Relaxed surfaces of BiLaTe (P4/nmm)

Miller indices refer to the conventional cell with roughly a = 4.5 Å, c = 9.7 Å. A slab's termination, or an adsorbate's site, needn't be the most stable one. Unless it was free, the lattice is the bulk crystal's, which may come from another functional.

A (001) slab (2 Bi, 2 La and 2 Te atoms), relaxed in RPBE:
6
Lattice="4.565 0 0 0 4.565 0 0 0 22.903" pbc="T T F"
Te 3.424 3.424 7.742
La 1.141 1.141 8.664
Bi 3.424 1.141 11.451
Bi 1.141 3.424 11.451
La 3.424 3.424 14.239
Te 1.141 1.141 15.161

A (001) slab with H added as an adsorbate (4 Bi, 1 H, 4 La and 4 Te atoms), relaxed in RPBE with the first 8 atoms held:
13
Lattice="4.565 4.565 0 -4.565 4.565 0 0 0 22.903" pbc="T T F"
Te -1.141 3.424 6.492
Te 3.424 3.424 6.492
La 1.141 1.141 7.414
La 1.141 5.706 7.414
Bi -1.141 1.141 10.201
Bi -3.424 3.424 10.201
Bi 1.141 3.424 10.201
Bi -1.141 5.706 10.201
La -1.139 3.426 12.824
La 3.422 3.422 12.824
Te 1.139 1.139 13.812
Te 1.147 5.712 13.943
H 1.164 1.164 15.502

A (001) slab with H added as an adsorbate (4 Bi, 1 H, 4 La and 4 Te atoms), relaxed in RPBE with the first 8 atoms held:
13
Lattice="4.565 4.565 0 -4.565 4.565 0 0 0 22.903" pbc="T T F"
Te -1.141 3.424 6.492
Te 3.424 3.424 6.492
La 1.141 1.141 7.414
La 1.141 5.706 7.414
Bi -1.141 1.141 10.201
Bi -3.424 3.424 10.201
Bi 1.141 3.424 10.201
Bi -1.141 5.706 10.201
H -1.131 1.141 12.153
La -1.139 3.464 13.023
La -1.139 7.948 13.023
Te -3.414 5.706 14.016
Te 1.139 5.706 14.015

A (001) slab with OH added as an adsorbate (4 Bi, 1 H, 4 La, 1 O and 4 Te atoms), relaxed in RPBE with the first 8 atoms held:
14
Lattice="4.565 4.565 0 -4.565 4.565 0 0 0 22.903" pbc="T T F"
Te -1.141 3.424 6.492
Te 3.424 3.424 6.492
La 1.141 1.141 7.414
La 1.141 5.706 7.414
Bi -1.141 1.141 10.201
Bi -3.424 3.424 10.201
Bi 1.141 3.424 10.201
Bi -1.141 5.706 10.201
La -1.141 3.423 13.04
Te -3.423 5.704 14.076
Te 1.141 5.704 14.076
La -1.141 7.987 14.939
O 3.424 3.423 17.023
H 3.424 3.426 17.989

A (001) slab with OH added as an adsorbate (4 Bi, 1 H, 4 La, 1 O and 4 Te atoms), relaxed in RPBE with the first 8 atoms held:
14
Lattice="4.565 4.565 0 -4.565 4.565 0 0 0 22.903" pbc="T T F"
Te -1.141 3.424 6.492
Te 3.424 3.424 6.492
La 1.141 1.141 7.414
La 1.141 5.706 7.414
Bi -1.141 1.141 10.201
Bi -3.424 3.424 10.201
Bi 1.141 3.424 10.201
Bi -1.141 5.706 10.201
Te 0.264 5.707 13.09
La -1.591 3.038 13.182
La 2.975 3.81 13.181
Te -3.373 5.707 13.987
O 2.679 5.707 14.706
H 3.417 5.706 15.348

A (001) slab (4 Bi, 4 La and 4 Te atoms), relaxed in RPBE with the first 8 atoms held:
12
Lattice="4.565 4.565 0 -4.565 4.565 0 0 0 22.903" pbc="T T F"
Te -1.141 3.424 6.492
Te 3.424 3.424 6.492
La 1.141 1.141 7.414
La 1.141 5.706 7.414
Bi -1.141 1.141 10.201
Bi -3.424 3.424 10.201
Bi 1.141 3.424 10.201
Bi -1.141 5.706 10.201
La -1.141 3.419 12.978
La -1.141 7.987 12.985
Te -3.424 5.703 13.91
Te 1.142 5.703 13.91
